Relaxed structures from a DFT study of CH2C(CH)CH2 adsorbed on Al-terminated θ-CuAl2(001)

They can include metastable forms and reference structures, such as a clean host or a free molecule. Learned potentials proposed many of the starting structures, and made any amorphous part.

A slab (Al64C4Cu24H5), relaxed in rev-vdW-DF2 with the first 48 atoms held:
97
Lattice="12.0884 0 0 0 12.0884 0 0 0 25" pbc="T T F"
Al 3.979 0.957 6
Al 10.023 0.957 6
Al 0.957 2.065 6
Al 7.001 2.065 6
Al 5.088 3.979 6
Al 11.132 3.979 6
Al 2.065 5.088 6
Al 8.11 5.088 6
Al 3.979 7.001 6
Al 10.023 7.001 6
Al 0.957 8.11 6
Al 7.001 8.11 6
Al 5.088 10.023 6
Al 11.132 10.023 6
Al 2.065 11.132 6
Al 8.11 11.132 6
Cu 0 0 7.218
Cu 6.044 0 7.218
Cu 3.022 3.022 7.218
Cu 9.066 3.022 7.218
Cu 0 6.044 7.218
Cu 6.044 6.044 7.218
Cu 3.022 9.066 7.218
Cu 9.066 9.066 7.218
Al 2.065 0.957 8.435
Al 8.11 0.957 8.435
Al 5.088 2.065 8.435
Al 11.132 2.065 8.435
Al 0.957 3.979 8.435
Al 7.001 3.979 8.435
Al 3.979 5.088 8.435
Al 10.023 5.088 8.435
Al 2.065 7.001 8.435
Al 8.11 7.001 8.435
Al 5.088 8.11 8.435
Al 11.132 8.11 8.435
Al 0.957 10.023 8.435
Al 7.001 10.023 8.435
Al 3.979 11.132 8.435
Al 10.023 11.132 8.435
Cu 0 0 9.653
Cu 6.044 0 9.653
Cu 3.022 3.022 9.653
Cu 9.066 3.022 9.653
Cu 0 6.044 9.653
Cu 6.044 6.044 9.653
Cu 3.022 9.066 9.653
Cu 9.066 9.066 9.653
Al 8.157 11.18 10.742
Al 3.974 0.92 10.767
Al 10.051 0.975 10.826
Al 6.996 2.098 10.796
Al 5.098 3.966 10.802
Al 11.129 3.967 10.849
Al 2.053 5.074 10.792
Al 8.088 5.108 10.805
Al 3.962 6.985 10.775
Al 9.975 6.998 10.791
Al 0.933 8.126 10.8
Al 11.136 10.017 10.82
Al 2.082 11.106 10.784
Al 0.957 2.047 10.872
Al 6.973 8.113 10.91
Al 5.078 10.028 10.888
Cu 6.042 0.043 12.066
Cu 3.001 2.896 12.141
Cu 9.073 3.061 12.134
Cu 11.999 6.016 12.114
Cu 9.039 9.054 12.13
Cu 6.012 6.071 12.16
Cu 3.055 9.049 12.16
Cu 0.068 12.081 12.161
Al 7.064 10.129 13.012
Al 2.445 0.541 13.071
Al 8.146 0.955 13.073
Al 5.148 2.098 13.101
Al 11.169 2.095 13.137
Al 0.93 3.951 13.129
Al 6.991 3.99 13.136
Al 3.853 4.976 13.051
Al 9.76 5.317 13.057
Al 1.942 6.911 13.066
Al 11.118 8.114 13.116
Al 0.919 9.951 13.109
Al 10.008 11.18 13.091
Al 4.538 7.568 13.421
Al 7.896 7.188 13.515
Al 4.389 10.77 13.587
C 5.939 10.016 14.715
H 6.559 10.766 15.245
C 6.079 8.675 15.275
C 4.897 7.872 15.419
C 7.374 8.042 15.415
H 8.212 8.741 15.55
H 4.002 8.417 15.742
H 5.022 6.898 15.907
H 7.407 7.21 16.133

A slab (Al64C4Cu24H5), relaxed in rev-vdW-DF2 with the first 48 atoms held:
97
Lattice="12.0884 0 0 0 12.0884 0 0 0 25" pbc="T T F"
Al 3.979 0.957 6
Al 10.023 0.957 6
Al 0.957 2.065 6
Al 7.001 2.065 6
Al 5.088 3.979 6
Al 11.132 3.979 6
Al 2.065 5.088 6
Al 8.11 5.088 6
Al 3.979 7.001 6
Al 10.023 7.001 6
Al 0.957 8.11 6
Al 7.001 8.11 6
Al 5.088 10.023 6
Al 11.132 10.023 6
Al 2.065 11.132 6
Al 8.11 11.132 6
Cu 0 0 7.218
Cu 6.044 0 7.218
Cu 3.022 3.022 7.218
Cu 9.066 3.022 7.218
Cu 0 6.044 7.218
Cu 6.044 6.044 7.218
Cu 3.022 9.066 7.218
Cu 9.066 9.066 7.218
Al 2.065 0.957 8.435
Al 8.11 0.957 8.435
Al 5.088 2.065 8.435
Al 11.132 2.065 8.435
Al 0.957 3.979 8.435
Al 7.001 3.979 8.435
Al 3.979 5.088 8.435
Al 10.023 5.088 8.435
Al 2.065 7.001 8.435
Al 8.11 7.001 8.435
Al 5.088 8.11 8.435
Al 11.132 8.11 8.435
Al 0.957 10.023 8.435
Al 7.001 10.023 8.435
Al 3.979 11.132 8.435
Al 10.023 11.132 8.435
Cu 0 0 9.653
Cu 6.044 0 9.653
Cu 3.022 3.022 9.653
Cu 9.066 3.022 9.653
Cu 0 6.044 9.653
Cu 6.044 6.044 9.653
Cu 3.022 9.066 9.653
Cu 9.066 9.066 9.653
Al 3.952 0.937 10.792
Al 10.024 0.963 10.815
Al 0.95 2.067 10.817
Al 6.979 2.096 10.799
Al 5.083 3.992 10.841
Al 11.162 3.974 10.81
Al 2.078 5.117 10.808
Al 8.144 5.13 10.814
Al 3.956 7.005 10.817
Al 10.059 7.035 10.813
Al 6.984 8.127 10.802
Al 5.084 10.004 10.805
Al 11.164 9.984 10.842
Al 2.038 11.104 10.85
Al 8.121 11.155 10.799
Al 0.956 8.104 10.93
Cu 6.052 0.001 12.1
Cu 3.037 3.035 12.111
Cu 9.08 3.049 12.119
Cu 6.051 6.047 12.127
Cu 0.037 6.063 12.136
Cu 2.968 9.075 12.147
Cu 9.072 9.085 12.11
Cu 0.017 12.052 12.161
Al 9.916 11.248 13.015
Al 2.132 0.954 13.092
Al 8.084 1.006 13.12
Al 5.107 2.071 13.097
Al 11.18 2.11 13.096
Al 6.96 3.93 13.085
Al 0.965 3.961 13.103
Al 10.017 5.107 13.095
Al 3.871 5.206 13.056
Al 8.126 6.987 13.082
Al 5.086 8.133 13.105
Al 6.952 9.989 13.079
Al 3.987 11.171 13.09
Al 10.86 7.832 13.332
Al 2.036 7.069 13.388
Al 1.096 10.195 13.453
C 11.697 9.001 14.624
H 11.096 9.871 14.95
C 1.582 7.628 15.326
C 0.874 8.901 15.308
H 0.933 6.801 15.647
C 1.563 10.132 15.557
H 0.946 10.997 15.831
H 2.519 7.646 15.899
H 2.553 10.113 16.018

A slab (Al64C4Cu24H5), relaxed in rev-vdW-DF2 with the first 48 atoms held:
97
Lattice="12.0884 0 0 0 12.0884 0 0 0 25" pbc="T T F"
Al 3.979 0.957 6
Al 10.023 0.957 6
Al 0.957 2.065 6
Al 7.001 2.065 6
Al 5.088 3.979 6
Al 11.132 3.979 6
Al 2.065 5.088 6
Al 8.11 5.088 6
Al 3.979 7.001 6
Al 10.023 7.001 6
Al 0.957 8.11 6
Al 7.001 8.11 6
Al 5.088 10.023 6
Al 11.132 10.023 6
Al 2.065 11.132 6
Al 8.11 11.132 6
Cu 0 0 7.218
Cu 6.044 0 7.218
Cu 3.022 3.022 7.218
Cu 9.066 3.022 7.218
Cu 0 6.044 7.218
Cu 6.044 6.044 7.218
Cu 3.022 9.066 7.218
Cu 9.066 9.066 7.218
Al 2.065 0.957 8.435
Al 8.11 0.957 8.435
Al 5.088 2.065 8.435
Al 11.132 2.065 8.435
Al 0.957 3.979 8.435
Al 7.001 3.979 8.435
Al 3.979 5.088 8.435
Al 10.023 5.088 8.435
Al 2.065 7.001 8.435
Al 8.11 7.001 8.435
Al 5.088 8.11 8.435
Al 11.132 8.11 8.435
Al 0.957 10.023 8.435
Al 7.001 10.023 8.435
Al 3.979 11.132 8.435
Al 10.023 11.132 8.435
Cu 0 0 9.653
Cu 6.044 0 9.653
Cu 3.022 3.022 9.653
Cu 9.066 3.022 9.653
Cu 0 6.044 9.653
Cu 6.044 6.044 9.653
Cu 3.022 9.066 9.653
Cu 9.066 9.066 9.653
Al 3.963 0.94 10.811
Al 7.036 2.03 10.833
Al 0.936 2.073 10.814
Al 5.122 3.935 10.813
Al 11.142 3.955 10.819
Al 2.06 5.078 10.835
Al 8.132 5.086 10.816
Al 3.955 6.976 10.796
Al 10.012 6.99 10.811
Al 0.928 8.133 10.812
Al 6.98 8.104 10.804
Al 5.081 10.007 10.809
Al 11.12 10.033 10.814
Al 2.053 11.153 10.826
Al 8.139 11.176 10.838
Al 10.033 0.989 10.925
Cu 12.047 0.026 12.146
Cu 3.034 3.023 12.121
Cu 9.091 3.012 12.133
Cu 6.057 6.016 12.118
Cu 0.011 6.057 12.116
Cu 2.994 9.084 12.12
Cu 9.041 9.068 12.116
Cu 6.056 12.066 12.128
Al 6.856 9.877 13.016
Al 2.053 0.964 13.126
Al 5.108 2.069 13.102
Al 0.867 3.888 13.053
Al 6.989 3.94 13.105
Al 3.953 5.123 13.086
Al 10.031 5.108 13.109
Al 8.155 6.95 13.092
Al 2.103 6.981 13.089
Al 5.016 8.039 13.137
Al 11.139 8.142 13.103
Al 0.896 10.014 13.116
Al 9.963 11.137 13.102
Al 3.914 11.191 13.086
Al 7.917 1.151 13.337
Al 11.104 2.041 13.433
C 8.906 12.049 14.578
H 8.243 11.265 14.992
C 10.553 1.71 15.351
C 9.963 0.362 15.55
H 9.79 2.495 15.516
H 11.401 1.9 16.028
C 10.423 11.59 16.492
H 10.015 10.581 16.591
H 11.202 11.888 17.195
